Relaxed point defects in Ca5Ge2N6 (C2/c)

Each is one defect in a periodic cell, named by the atoms that it adds and removes. Nearby atoms may have rearranged, and its site needn't be the most stable one. Unless it was free, the lattice is the bulk crystal's, which may come from another functional.

Ca in place of one Ge atom (Ca31Ge11N36, charge -2), loosely relaxed in r2SCAN+rVV10:
78
Lattice="10.1242 0 0.119 5.0621 8.9898 0.0595 -2.3422 0 12.7219" pbc="T T T"
Ca 5.77 4.483 0.134
Ca 10.895 1.49 0.157
Ca 10.88 7.454 0.238
N 2.538 3.285 0.827
N 7.741 0.288 0.942
Ge 7.716 2.257 1.024
N 7.622 6.285 0.976
Ge 12.788 5.226 1.185
Ge 7.708 8.256 1.154
N 9.34 2.821 1.652
N 4.288 5.769 1.732
N 9.348 8.748 1.809
N 6.19 2.806 1.926
N 11.284 5.832 2.114
N 6.222 8.921 2.069
Ca 6.081 0.61 2.868
Ca 11.183 3.536 2.901
Ca 6.03 6.716 2.921
Ca 9.392 0.813 3.166
Ca 4.664 3.81 3.383
Ca 7.871 3.807 3.415
Ca 9.572 6.785 3.352
Ca 2.854 0.656 3.689
Ca 12.944 6.468 3.816
N 2.882 2.931 4.293
N 7.797 5.896 4.521
N 12.832 8.754 4.536
N 9.34 2.831 4.717
N 4.702 5.899 4.845
N 9.757 8.82 4.876
Ca 1.133 2.278 5.487
Ge 6.307 5.331 5.487
Ge 11.349 8.226 5.535
N 6.175 3.362 5.571
N 11.275 6.252 5.636
N 6.475 8.977 5.767
Ca 7.999 1.609 6.142
Ca 9.362 4.637 6.307
Ca 3.252 4.383 6.389
Ca 8.208 7.495 6.421
Ca 4.548 7.696 6.438
Ca 4.404 1.552 6.522
N 6.669 5.646 7.349
Ge 6.517 3.703 7.443
N 11.637 8.59 7.397
Ge 1.588 0.639 7.493
Ge 11.585 6.616 7.495
N 1.869 2.56 7.613
N 8.156 3.127 8.032
N 3.107 6.141 8.032
N 3.185 0.026 8.186
N 5.068 3.164 8.436
N 0.057 0.116 8.456
N 10.138 6.027 8.482
Ca -0.062 2.451 9.045
Ca 4.947 5.45 9.19
Ca 10.025 8.286 9.318
Ca 8.281 5.226 9.494
Ca 3.259 8.237 9.457
Ca 3.292 2.221 9.576
Ca 6.79 2.364 10.007
Ca 1.731 5.345 9.973
Ca 6.769 8.416 10.142
N 6.652 0.133 10.858
N 1.61 3.158 10.881
N 6.622 6.153 10.887
N 8.587 3.265 11.113
N 3.517 6.234 11.119
N 3.518 0.195 11.225
Ge 0.073 3.776 11.707
Ge 5.16 0.735 11.785
Ge 5.126 6.755 11.824
N 5.196 2.702 11.897
N 5.173 8.706 12.033
N 10.279 5.739 12.054
Ca 7.104 4.53 12.688
Ca 1.996 7.507 12.67
Ca 2.008 1.563 12.759

Ca in place of one Ge atom (Ca31Ge11N36, charge -1, atomic moments summing to 0.7 μB), loosely relaxed in r2SCAN+rVV10:
78
Lattice="10.1242 0 0.119 5.0621 8.9898 0.0595 -2.3422 0 12.7219" pbc="T T T"
Ca 10.873 1.464 0.135
Ca 5.776 4.478 0.12
Ca 10.862 7.456 0.223
N 2.581 3.29 0.841
N 7.74 0.295 0.95
Ge 7.72 2.255 1.048
N 7.633 6.287 0.96
Ge 7.715 8.254 1.14
Ge 12.796 5.245 1.172
N 9.337 2.809 1.718
N 4.29 5.78 1.729
N 9.349 8.75 1.8
N 6.211 2.828 1.962
N 11.287 5.814 2.109
N 6.224 8.905 2.058
Ca 11.22 3.527 2.827
Ca 6.071 0.61 2.875
Ca 6.053 6.685 2.893
Ca 9.395 0.729 3.146
Ca 4.63 3.815 3.328
Ca 9.578 6.775 3.339
Ca 7.856 3.745 3.47
Ca 2.842 0.619 3.681
Ca 12.943 6.462 3.827
N 2.915 2.894 4.332
N 7.811 5.868 4.496
N 12.837 8.749 4.556
N 9.326 2.797 4.805
N 4.711 5.856 4.838
N 9.748 8.806 4.866
Ca 1.14 2.378 5.463
Ge 6.326 5.302 5.463
Ge 11.337 8.213 5.528
N 6.29 3.325 5.554
N 11.261 6.242 5.642
N 1.371 0.066 5.654
Ca 8.012 1.501 6.309
Ca 9.333 4.692 6.443
Ca 8.171 7.526 6.393
Ca 4.56 7.669 6.422
Ca 4.411 1.545 6.487
Ca 3.296 4.381 6.45
N 6.707 5.643 7.318
Ge 6.532 3.705 7.441
N 11.626 8.598 7.389
Ge 1.559 0.682 7.451
Ge 11.587 6.621 7.496
N 1.824 2.603 7.585
N 3.113 6.155 8.028
N 3.161 0.066 8.144
N 8.149 3.131 8.085
N 0.033 0.132 8.408
N 5.039 3.196 8.383
N 10.137 6.039 8.485
Ca -0.07 2.443 9.08
Ca 4.964 5.476 9.185
Ca 10.003 8.311 9.302
Ca 3.279 2.234 9.547
Ca 3.25 8.245 9.454
Ca 8.312 5.236 9.57
Ca 6.767 2.395 10.027
Ca 1.734 5.343 9.97
Ca 6.763 8.429 10.111
N 6.647 0.152 10.857
N 1.598 3.148 10.868
N 6.628 6.163 10.886
N 3.522 6.238 11.108
N 3.521 0.202 11.204
N 8.577 3.263 11.152
Ge 0.076 3.769 11.718
Ge 5.155 0.742 11.791
Ge 5.127 6.764 11.814
N 5.198 2.713 11.927
N 10.279 5.736 12.042
N 5.178 8.716 12.018
Ca 2.001 1.552 12.735
Ca 7.075 4.531 12.716
Ca 1.994 7.503 12.652

Ge in place of one N atom (Ca30Ge13N35, charge +1), loosely relaxed in r2SCAN+rVV10:
78
Lattice="10.1242 0 0.119 5.0621 8.9898 0.0595 -2.3422 0 12.7219" pbc="T T T"
Ca 4.327 7.531 0.081
Ca 5.679 4.473 0.213
Ca 10.826 7.408 0.161
N 2.53 3.279 0.945
N 7.709 0.328 0.978
N 7.676 6.329 0.952
Ge 7.626 8.285 0.956
Ge 7.625 2.304 1.135
Ge 12.739 5.267 1.268
N 9.244 8.864 1.595
N 9.236 2.829 1.816
N 4.246 5.809 1.817
N 6.094 8.909 1.778
N 6.119 2.816 2.081
N 11.228 5.97 2.132
Ca 5.995 0.528 2.732
Ca 2.852 1.451 2.718
Ca 6.105 6.72 2.906
Ca 10.892 3.827 3.008
Ca 9.402 0.701 3.128
Ca 9.325 6.857 3.232
Ca 4.635 3.948 3.452
Ca 7.833 3.323 3.873
Ca 12.894 6.515 3.928
N 2.633 3.363 4.327
N 12.602 8.9 4.503
N 7.993 5.553 4.609
N 4.806 5.958 4.848
N 9.403 8.914 4.825
N 9.797 2.474 4.918
Ge 7.24 8.841 4.982
Ge 1.468 2.263 5.261
Ge 6.403 5.297 5.495
Ge 11.132 8.307 5.475
N 6.078 3.346 5.641
N 11.121 6.387 5.681
Ca 8.251 1.256 6.516
Ca 3.368 4.378 6.459
Ca 9.802 4.353 6.471
Ca 4.592 1.494 6.629
Ca 4.784 7.351 6.739
Ca 8.576 7.119 6.764
N 1.695 2.64 7.184
Ge 1.644 0.67 7.347
N 11.418 8.716 7.329
N 6.543 5.667 7.404
Ge 6.535 3.695 7.467
Ge 11.599 6.756 7.511
N 8.183 3.13 8.05
N 3.104 6.23 8.056
N 0.045 0.177 8.226
N 3.19 0.152 8.183
N 5.066 3.125 8.463
N 10.131 6.111 8.497
Ca -0.064 2.428 9.102
Ca 4.893 5.316 9.303
Ca 10.074 8.382 9.377
Ca 3.308 2.226 9.612
Ca 8.347 5.171 9.616
Ca 3.459 8.276 9.805
Ca 1.668 5.432 10.048
Ca 6.817 8.322 10.013
Ca 6.756 2.402 10.052
N 1.541 3.165 10.818
N 6.686 0.182 10.935
N 6.634 6.079 10.868
N 3.552 0.191 11.153
N 8.575 3.236 11.161
N 3.503 6.166 11.172
Ge 5.154 0.755 11.848
Ge 0.047 3.749 11.788
Ge 5.143 6.68 11.789
N 5.144 8.66 11.787
N 5.14 2.722 11.983
N 10.247 5.691 12.113
Ca 2.019 1.497 12.515
Ca 8.317 1.497 12.821
Ca 7.008 4.518 12.764

Ge in place of one N atom (Ca30Ge13N35, charge +3), relaxed in r2SCAN+rVV10:
78
Lattice="10.1242 0 0.119 5.0621 8.9898 0.0595 -2.3422 0 12.7219" pbc="T T T"
Ca 5.559 4.252 0.084
N 7.893 0.325 0.911
N 2.672 3.176 0.953
N 7.762 6.277 1.011
Ge 7.701 2.282 1.173
Ge 12.753 5.162 1.206
Ge 7.781 8.193 1.184
N 9.485 8.758 1.469
N 4.232 5.758 1.709
N 9.334 2.769 1.859
N 11.265 5.784 2.087
N 6.214 2.791 2.183
Ca 6.216 0.423 2.635
Ca 6.079 6.391 2.707
N 6.727 8.707 2.741
Ca 3.361 1.414 2.815
Ca 11.118 3.605 3.003
Ca 9.508 6.715 3.073
Ca 9.537 0.719 3.319
Ca 4.671 3.889 3.569
Ca 7.961 3.571 3.787
Ca 12.939 6.542 3.81
N 7.782 6.055 4.474
N 12.704 8.856 4.516
N 2.808 2.949 4.571
Ge 7.443 8.188 4.56
N 9.458 8.793 4.579
N 4.712 5.944 4.824
N 9.789 2.661 4.934
Ge 11.147 8.242 5.363
Ge 1.339 2.295 5.509
Ge 6.331 5.438 5.506
N 6.333 3.478 5.582
N 11.196 6.332 5.675
Ca 4.48 1.541 6.386
Ca 8.048 1.459 6.441
Ca 3.207 4.497 6.523
Ca 4.583 7.522 6.628
Ca 9.797 4.411 6.689
Ca 8.523 7.206 6.877
N 11.268 8.782 7.182
Ge 1.449 0.882 7.338
N 1.473 2.961 7.431
N 6.511 5.806 7.374
Ge 6.498 3.825 7.465
Ge 11.537 6.852 7.509
N 3.047 0.255 7.991
N 3.048 6.383 8.087
N 8.092 3.245 8.151
N -0.042 0.212 8.263
N 4.955 3.239 8.325
N 10.065 6.247 8.52
Ca -0.223 2.411 9.177
Ca 4.882 5.437 9.271
Ca 10.025 8.571 9.257
Ca 3.169 2.308 9.422
Ca 8.389 5.235 9.794
Ca 3.376 8.273 9.779
Ca 1.639 5.355 9.935
Ca 6.78 8.338 9.893
Ca 6.651 2.496 10.046
N 6.617 0.228 10.837
N 1.495 3.098 10.807
N 6.593 6.196 10.929
N 3.516 0.206 11.074
N 3.466 6.101 11.184
N 8.505 3.181 11.254
Ge 5.11 0.782 11.809
Ge 0.025 3.647 11.799
Ge 5.057 6.679 11.884
N 5.149 2.729 12.043
N 10.209 5.601 12.048
N 4.84 8.643 12.137
Ca 1.87 1.36 12.405
Ca 8.45 7.324 12.73
Ca 11.936 7.361 12.684
Ca 8.188 1.4 12.768
Ca 6.994 4.492 12.83

Ge in place of one N atom (Ca30Ge13N35, charge +5), relaxed in r2SCAN+rVV10:
78
Lattice="10.1242 0 0.119 5.0621 8.9898 0.0595 -2.3422 0 12.7219" pbc="T T T"
Ca 5.587 4.318 0.163
N 7.93 0.329 0.932
N 2.724 3.182 0.909
Ge 7.679 2.283 1.128
N 7.691 6.292 1.09
Ge 12.768 5.171 1.191
Ge 7.797 8.217 1.219
N 9.51 8.746 1.499
N 4.223 5.78 1.747
N 9.302 2.791 1.811
N 11.24 5.75 2.058
N 6.21 2.78 2.172
Ca 6.242 0.42 2.651
Ca 3.458 1.504 2.757
Ca 11.139 3.546 2.844
Ca 6.008 6.564 2.785
N 6.749 8.847 2.775
Ca 9.512 6.742 3.108
Ca 9.466 0.705 3.236
Ca 4.73 3.956 3.556
Ca 7.972 3.634 3.686
Ca 12.862 6.475 3.839
N 2.823 3.033 4.484
N 12.675 8.816 4.548
N 7.692 6.399 4.581
Ge 7.502 8.405 4.561
N 9.433 8.897 4.613
N 9.787 2.565 4.882
N 4.67 5.962 4.872
Ge 1.365 2.409 5.34
Ge 11.104 8.242 5.386
N 6.466 3.599 5.547
Ge 6.314 5.548 5.552
N 11.059 6.327 5.642
Ca 7.992 1.491 6.368
Ca 4.477 1.505 6.518
Ca 3.337 4.452 6.561
Ca 4.418 7.566 6.591
Ca 9.713 4.395 6.677
Ca 8.512 7.203 6.91
N 1.549 2.656 7.199
N 11.241 8.726 7.218
N 6.527 5.826 7.422
Ge 1.509 0.776 7.494
Ge 6.529 3.858 7.457
Ge 11.506 6.773 7.48
N 3.091 0.208 8.106
N 8.106 3.22 8.133
N 3.02 6.315 8.063
N -0.035 0.16 8.237
N 4.969 3.248 8.282
N 10.071 6.118 8.497
Ca -0.24 2.386 9.176
Ca 4.91 5.453 9.288
Ca 10.052 8.426 9.331
Ca 3.357 2.271 9.661
Ca 8.379 5.221 9.818
Ca 3.367 8.227 9.768
Ca 6.68 2.455 10.021
Ca 1.661 5.34 9.965
Ca 6.758 8.335 10.054
N 1.491 3.058 10.733
N 6.644 0.195 10.847
N 6.595 6.187 10.996
N 3.548 0.157 11.108
N 8.517 3.165 11.236
N 3.48 6.112 11.189
Ge 5.145 0.737 11.825
Ge 0.045 3.636 11.769
Ge 5.052 6.679 11.937
N 5.082 2.693 11.987
N 10.242 5.59 12.033
N 4.876 8.647 12.164
Ca 1.934 1.391 12.447
Ca 8.216 1.385 12.744
Ca 11.959 7.359 12.694
Ca 7.003 4.502 12.816
Ca 8.468 7.301 12.769

Ge in place of one N atom (Ca30Ge13N35, charge -1), loosely relaxed in r2SCAN+rVV10:
78
Lattice="10.1242 0 0.119 5.0621 8.9898 0.0595 -2.3422 0 12.7219" pbc="T T T"
Ca 4.392 7.586 0.097
Ca 10.865 1.545 0.175
Ca 5.766 4.517 0.242
Ca 10.907 7.457 0.179
N 7.72 0.327 0.925
N 2.596 3.315 0.88
N 7.695 6.299 0.966
Ge 7.687 8.268 1.018
Ge 7.706 2.303 1.086
Ge 12.814 5.277 1.239
N 9.331 8.796 1.636
N 9.329 2.84 1.736
N 4.314 5.812 1.812
N 6.177 8.898 1.873
N 6.196 2.833 2.028
N 11.316 5.923 2.146
Ca 6.098 0.547 2.754
Ca 11.116 3.677 2.924
Ca 6.105 6.749 3.025
Ca 9.461 0.781 3.165
Ca 9.461 6.763 3.244
Ca 3.019 0.867 3.352
Ca 4.597 3.831 3.411
Ca 7.884 3.523 3.741
Ca 13.011 6.59 3.855
N 2.738 3.015 4.41
N 12.75 8.893 4.437
N 7.857 5.734 4.589
N 9.757 2.878 4.814
N 9.705 8.794 4.75
N 4.685 5.754 4.919
Ge 6.186 8.853 5.213
Ge 1.27 2.267 5.314
Ge 11.329 8.277 5.439
Ge 6.333 5.246 5.529
N 6.24 3.264 5.587
N 11.373 6.306 5.684
Ca 8.386 1.299 6.378
Ca 4.566 1.505 6.448
Ca 3.097 4.437 6.374
Ca 8.409 7.415 6.425
Ca 9.655 4.502 6.487
Ca 4.622 7.271 6.84
N 1.482 2.667 7.225
N 11.542 8.705 7.302
Ge 1.461 0.661 7.389
Ge 6.524 3.61 7.442
N 6.512 5.593 7.424
Ge 11.579 6.761 7.533
N 3.112 0.199 8.082
N 8.173 3.118 8.064
N 3.026 6.155 8.174
N 5.06 3.021 8.425
N 0.012 0.146 8.473
N 10.06 6.192 8.453
Ca -0.112 2.436 9.127
Ca 4.845 5.228 9.327
Ca 10.023 8.468 9.25
Ca 3.224 2.223 9.514
Ca 8.245 5.23 9.455
Ca 3.411 8.242 9.816
Ca 6.792 2.375 10.043
Ca 1.623 5.491 10.067
Ca 6.792 8.354 10.052
N 1.548 3.201 10.796
N 6.602 6.091 10.845
N 6.649 0.16 10.885
N 3.527 0.245 11.134
N 8.577 3.283 11.162
N 3.495 6.177 11.212
Ge 0.064 3.808 11.747
Ge 5.15 0.777 11.794
Ge 5.142 6.699 11.809
N 5.183 2.744 11.949
N 5.134 8.67 11.87
N 10.264 5.75 12.115
Ca 2.035 1.586 12.65
Ca 7.073 4.539 12.717

Ge in place of one N atom (Ca30Ge13N35, charge -3), loosely relaxed in r2SCAN+rVV10:
78
Lattice="10.1242 0 0.119 5.0621 8.9898 0.0595 -2.3422 0 12.7219" pbc="T T T"
Ca 10.902 1.508 0.15
Ca 10.882 7.517 0.204
Ca 4.391 7.623 0.165
Ca 5.831 4.55 0.261
N 2.539 3.291 0.842
N 7.669 0.35 0.906
N 7.732 6.072 0.908
Ge 7.705 2.324 1.056
Ge 12.782 5.26 1.204
Ge 7.662 8.143 1.355
N 5.814 8.793 1.644
N 9.451 8.883 1.561
N 9.331 2.848 1.708
N 4.274 5.754 1.81
N 6.234 2.873 2.051
N 11.297 5.909 2.136
Ca 6.119 0.581 2.752
Ca 11.112 3.665 2.891
Ca 6.062 6.799 3.04
Ca 9.42 0.8 3.115
Ca 9.372 6.806 3.183
Ca 3.108 0.839 3.361
Ca 4.603 3.836 3.397
Ca 7.899 3.57 3.702
Ca 12.991 6.563 3.831
N 2.734 3.04 4.397
N 12.766 8.858 4.447
N 7.913 5.697 4.692
N 9.753 2.886 4.798
N 9.723 8.803 4.785
N 4.679 5.754 4.927
Ge 6.174 8.866 5.188
Ge 1.271 2.273 5.285
Ge 11.344 8.258 5.442
Ge 6.331 5.25 5.538
N 6.22 3.259 5.58
N 11.401 6.292 5.709
Ca 8.39 1.312 6.347
Ca 3.09 4.445 6.369
Ca 9.631 4.538 6.433
Ca 8.4 7.44 6.402
Ca 4.579 1.506 6.462
Ca 4.617 7.278 6.84
N 1.493 2.668 7.197
N 11.549 8.704 7.305
Ge 1.455 0.669 7.372
Ge 6.51 3.617 7.438
N 6.476 5.591 7.439
Ge 11.589 6.76 7.553
N 8.17 3.128 8.024
N 3.106 0.205 8.064
N 3.035 6.159 8.191
N 5.058 3.011 8.426
N 0.011 0.161 8.472
N 10.061 6.194 8.456
Ca -0.104 2.47 9.074
Ca 10.01 8.462 9.246
Ca 4.845 5.229 9.371
Ca 3.232 2.22 9.541
Ca 8.25 5.232 9.468
Ca 3.443 8.241 9.878
Ca 6.793 2.358 10.029
Ca 1.629 5.531 10.114
Ca 6.777 8.355 10.066
N 1.532 3.219 10.743
N 6.601 6.114 10.802
N 6.64 0.151 10.858
N 3.536 0.248 11.081
N 8.581 3.252 11.09
N 3.514 6.205 11.219
Ge 0.043 3.79 11.71
Ge 5.143 0.778 11.779
N 5.184 2.736 11.909
Ge 5.175 6.719 11.87
N 5.228 8.638 12.021
N 10.184 5.718 12.083
Ca 1.914 1.502 12.601
Ca 7.101 4.561 12.708

Ge in place of one N atom (Ca30Ge13N35, charge +2, atomic moments summing to 0.7 μB), loosely relaxed in r2SCAN+rVV10:
78
Lattice="10.1242 0 0.119 5.0621 8.9898 0.0595 -2.3422 0 12.7219" pbc="T T T"
Ca 10.818 7.382 0.131
Ca 5.681 4.494 0.228
N 7.736 0.313 0.947
N 2.558 3.271 0.941
N 7.641 6.334 0.969
Ge 7.662 8.289 0.984
Ge 7.612 2.288 1.109
Ge 12.748 5.259 1.263
N 9.309 8.836 1.549
N 9.215 2.819 1.796
N 4.248 5.819 1.81
N 6.23 8.977 1.953
N 6.087 2.774 2.05
N 11.226 5.94 2.113
Ca 6.04 0.477 2.695
Ca 2.979 1.474 2.728
Ca 6.094 6.715 2.903
Ca 10.911 3.778 2.963
Ca 9.395 0.7 3.131
Ca 9.335 6.805 3.199
Ca 4.648 3.952 3.456
Ca 7.829 3.319 3.848
Ca 12.88 6.489 3.926
N 2.64 3.369 4.327
N 12.591 8.886 4.5
N 7.993 5.545 4.608
N 4.805 5.96 4.839
N 9.366 8.947 4.782
N 9.797 2.451 4.897
Ge 7.337 8.837 5.005
Ge 1.469 2.26 5.235
Ge 11.108 8.299 5.447
Ge 6.399 5.291 5.486
N 6.079 3.343 5.636
N 11.082 6.388 5.661
Ca 9.793 4.337 6.446
Ca 8.216 1.264 6.504
Ca 3.374 4.384 6.461
Ca 4.596 1.513 6.626
Ca 4.781 7.359 6.711
Ca 8.564 7.059 6.767
N 1.668 2.669 7.163
N 11.34 8.718 7.295
Ge 1.599 0.772 7.43
N 6.528 5.674 7.395
Ge 6.522 3.704 7.466
Ge 11.574 6.755 7.489
N 3.091 6.259 8.033
N 8.163 3.134 8.052
N 3.14 0.143 8.151
N 0.002 0.208 8.191
N 5.048 3.138 8.455
N 10.12 6.094 8.486
Ca -0.118 2.457 9.131
Ca 4.892 5.335 9.296
Ca 10.054 8.368 9.352
Ca 8.327 5.186 9.626
Ca 3.34 2.254 9.682
Ca 3.431 8.262 9.792
Ca 6.748 2.398 10.05
Ca 1.662 5.409 10.021
Ca 6.773 8.356 10.063
N 1.523 3.145 10.804
N 6.663 0.163 10.893
N 6.622 6.119 10.891
N 3.543 0.182 11.122
N 8.557 3.235 11.186
N 3.489 6.146 11.157
Ge 5.151 0.735 11.823
Ge 0.047 3.742 11.79
Ge 5.108 6.685 11.807
N 5.039 8.659 11.831
N 5.086 2.702 11.957
N 10.267 5.685 12.104
Ca 2.108 1.556 12.566
Ca 1.939 7.485 12.733
Ca 8.368 1.471 12.846
Ca 6.992 4.507 12.758

Ge in place of one N atom (Ca30Ge13N35, charge +4, atomic moments summing to 0.7 μB), relaxed in r2SCAN+rVV10:
78
Lattice="10.1242 0 0.119 5.0621 8.9898 0.0595 -2.3422 0 12.7219" pbc="T T T"
Ca 5.592 4.293 0.126
Ca 9.349 4.503 0.112
N 7.918 0.331 0.922
N 2.691 3.174 0.938
N 7.727 6.281 1.038
Ge 7.7 2.285 1.159
Ge 12.763 5.163 1.2
Ge 7.795 8.201 1.199
N 9.503 8.748 1.485
N 4.231 5.764 1.726
N 9.327 2.782 1.849
N 11.258 5.764 2.076
N 6.22 2.787 2.183
Ca 6.235 0.422 2.639
Ca 6.052 6.459 2.74
Ca 3.403 1.437 2.801
N 6.742 8.758 2.758
Ca 11.135 3.574 2.944
Ca 9.518 6.722 3.086
Ca 9.509 0.707 3.287
Ca 4.698 3.907 3.567
Ca 7.971 3.603 3.751
Ca 12.91 6.512 3.824
N 7.754 6.17 4.51
N 12.69 8.835 4.531
N 2.826 2.96 4.561
Ge 7.476 8.253 4.556
N 9.44 8.823 4.595
N 4.696 5.947 4.844
N 9.797 2.61 4.922
Ge 11.128 8.235 5.373
Ge 1.356 2.342 5.463
Ge 6.325 5.472 5.524
N 6.379 3.514 5.57
N 11.137 6.325 5.661
Ca 4.493 1.529 6.435
Ca 8.024 1.471 6.413
Ca 3.282 4.477 6.552
Ca 4.523 7.543 6.607
Ca 9.756 4.413 6.684
Ca 8.511 7.211 6.9
N 11.253 8.759 7.195
Ge 1.471 0.864 7.408
N 1.487 2.86 7.356
N 6.519 5.814 7.389
Ge 6.51 3.839 7.464
Ge 11.527 6.819 7.495
N 3.061 0.256 8.037
N 8.096 3.237 8.146
N 3.04 6.357 8.074
N -0.04 0.2 8.246
N 4.956 3.251 8.307
N 10.071 6.194 8.51
Ca -0.238 2.406 9.184
Ca 4.9 5.452 9.279
Ca 10.035 8.512 9.288
Ca 3.255 2.291 9.533
Ca 8.388 5.234 9.809
Ca 3.368 8.257 9.769
Ca 6.663 2.486 10.043
Ca 1.652 5.356 9.957
Ca 6.765 8.353 9.972
N 6.628 0.217 10.84
N 1.491 3.083 10.775
N 6.602 6.202 10.958
N 3.533 0.195 11.088
N 3.476 6.116 11.183
N 8.51 3.18 11.251
Ge 5.129 0.768 11.818
Ge 0.035 3.645 11.789
Ge 5.06 6.687 11.903
N 5.126 2.719 12.025
N 10.226 5.598 12.044
N 4.867 8.653 12.148
Ca 1.907 1.388 12.439
Ca 8.462 7.317 12.742
Ca 11.95 7.365 12.693
Ca 8.21 1.399 12.762

Ge in place of one Ca atom (Ca29Ge13N36, charge +2), loosely relaxed in r2SCAN+rVV10:
78
Lattice="10.1242 0 0.119 5.0621 8.9898 0.0595 -2.3422 0 12.7219" pbc="T T T"
Ca 10.835 1.425 0.142
Ca 4.469 1.522 0.153
Ca 5.854 4.531 0.286
N 2.807 3.224 0.628
N 7.681 0.26 0.949
N 7.627 6.271 0.965
Ge 7.657 2.231 1.088
Ge 12.812 5.159 1.05
Ge 7.67 8.238 1.104
N 9.281 2.773 1.727
N 4.253 5.726 1.73
N 9.324 8.725 1.744
N 11.278 5.702 1.994
N 6.181 2.777 2.082
N 6.225 8.855 2.09
Ca 6.101 0.507 2.844
Ca 11.177 3.46 2.8
Ca 6.063 6.599 2.908
Ca 9.44 0.733 3.136
Ca 9.52 6.691 3.209
Ca 4.491 3.712 3.312
Ca 7.914 3.607 3.649
Ca 2.854 0.528 3.691
Ca 12.95 6.465 3.698
N 2.712 2.822 4.498
N 7.818 5.861 4.541
N 12.924 8.737 4.552
N 9.717 2.785 4.763
N 9.774 8.74 4.835
N 4.717 5.705 4.86
Ge 1.166 2.25 5.345
Ge 6.369 5.23 5.523
Ge 11.398 8.203 5.473
N 1.207 0.286 5.603
N 6.519 3.248 5.703
N 11.465 6.254 5.682
Ca 8.247 1.487 6.304
Ca 3.088 4.505 6.346
Ca 4.422 7.599 6.291
Ca 9.616 4.657 6.426
Ca 4.748 1.512 6.514
Ca 8.264 7.473 6.466
N 1.324 2.769 7.246
N 11.631 8.743 7.316
Ge 1.519 0.778 7.394
N 6.751 5.61 7.385
Ge 6.685 3.696 7.543
Ge 11.635 6.791 7.535
N 3.113 0.313 8.084
N 3.159 6.28 8.062
N 8.426 3.19 8.184
N -0.06 0.572 8.425
N 10.109 6.229 8.416
N 5.194 3.097 8.464
Ge -0.054 2.487 8.658
Ca 4.972 5.407 9.196
Ca 9.988 8.434 9.266
Ca 3.338 2.297 9.674
Ca 8.398 5.281 9.681
Ca 3.352 8.289 9.666
Ca 1.66 5.42 9.924
Ca 6.782 2.352 10.113
N 1.012 3.079 10.116
Ca 6.679 8.547 10.151
N 6.613 0.117 10.887
N 6.635 6.239 10.865
N 3.482 0.212 11.139
N 3.501 6.111 11.136
N 8.337 3.283 11.356
Ge 10.054 3.684 11.673
Ge 5.109 0.701 11.816
Ge 5.108 6.71 11.799
N 10.275 5.637 11.924
N 4.974 2.665 11.957
N 5.023 8.661 11.973
Ca 2.003 7.479 12.688
Ca 7.018 4.55 12.814
Ca 8.492 7.379 12.836

Ge in place of one Ca atom (Ca29Ge13N36, charge +1, atomic moments summing to 0.7 μB), loosely relaxed in r2SCAN+rVV10:
78
Lattice="10.1242 0 0.119 5.0621 8.9898 0.0595 -2.3422 0 12.7219" pbc="T T T"
Ca 10.813 1.417 0.145
Ca 4.402 1.545 0.074
Ca 10.833 7.394 0.131
Ca 5.849 4.516 0.249
N 2.713 3.217 0.739
N 7.707 0.265 0.944
N 7.64 6.27 0.948
Ge 7.678 2.234 1.087
Ge 12.797 5.165 1.082
Ge 7.679 8.242 1.096
N 9.298 2.775 1.738
N 4.258 5.727 1.712
N 9.33 8.74 1.725
N 11.275 5.742 2.015
N 6.19 2.792 2.053
N 6.228 8.854 2.08
Ca 6.096 0.525 2.828
Ca 11.178 3.491 2.818
Ca 6.059 6.602 2.865
Ca 9.465 0.742 3.186
Ca 9.515 6.704 3.215
Ca 4.511 3.718 3.326
Ca 2.853 0.546 3.668
Ca 7.916 3.605 3.659
Ca 12.949 6.497 3.705
N 2.717 2.829 4.485
N 7.79 5.87 4.493
N 12.894 8.771 4.549
N 9.72 2.783 4.791
N 4.682 5.77 4.811
N 9.758 8.741 4.822
Ge 1.186 2.257 5.361
Ge 6.325 5.263 5.458
Ge 11.382 8.212 5.476
N 1.23 0.297 5.604
N 6.367 3.286 5.602
N 11.446 6.262 5.682
Ca 4.481 7.588 6.347
Ca 8.23 1.487 6.352
Ca 3.143 4.494 6.356
Ca 8.235 7.464 6.436
Ca 4.689 1.507 6.505
Ca 9.666 4.598 6.501
N 1.372 2.774 7.261
N 6.623 5.672 7.317
N 11.596 8.735 7.326
Ge 1.516 0.801 7.411
Ge 6.587 3.727 7.46
Ge 11.629 6.781 7.535
N 3.106 0.272 8.084
N 8.271 3.178 8.09
N 3.153 6.281 8.06
N -0.054 0.549 8.422
N 5.114 3.134 8.415
N 10.123 6.185 8.435
Ge -0.056 2.521 8.808
Ca 4.966 5.413 9.192
Ca 9.983 8.397 9.276
Ca 3.382 2.253 9.686
Ca 8.411 5.218 9.678
Ca 3.36 8.284 9.665
Ca 1.688 5.349 9.933
Ca 6.813 2.349 10.028
Ca 6.697 8.552 10.139
N 1.299 2.98 10.451
N 6.628 0.122 10.87
N 6.647 6.225 10.853
N 3.511 6.133 11.126
N 3.514 0.193 11.15
N 8.398 3.255 11.311
Ge -0.014 3.654 11.618
Ge 5.139 0.712 11.809
Ge 5.122 6.716 11.792
N 5.054 2.675 11.949
N 10.287 5.622 11.945
N 5.042 8.666 11.967
Ca 1.985 7.461 12.667
Ca 7.026 4.524 12.773
